Relaxed surfaces of GaSbTe (R-3m)

Miller indices refer to the conventional cell with roughly a = 4.1 Å, c = 39.7 Å. A slab's termination, or an adsorbate's site, needn't be the most stable one. Unless it was free, the lattice is the bulk crystal's, which may come from another functional.

A (0001) slab (2 Ga, 2 Sb and 2 Te atoms), relaxed in r2SCAN+rVV10 with the first 2 atoms held:
6
Lattice="4.1011 0 0 -2.0506 3.5517 0 0 0 24.1529" pbc="T T F"
Te 2.051 1.184 12.115
Ga 0 2.368 13.355
Sb 0 0 7.122
Sb 0 2.368 8.732
Ga 0 2.368 15.773
Te 0 0 17.011
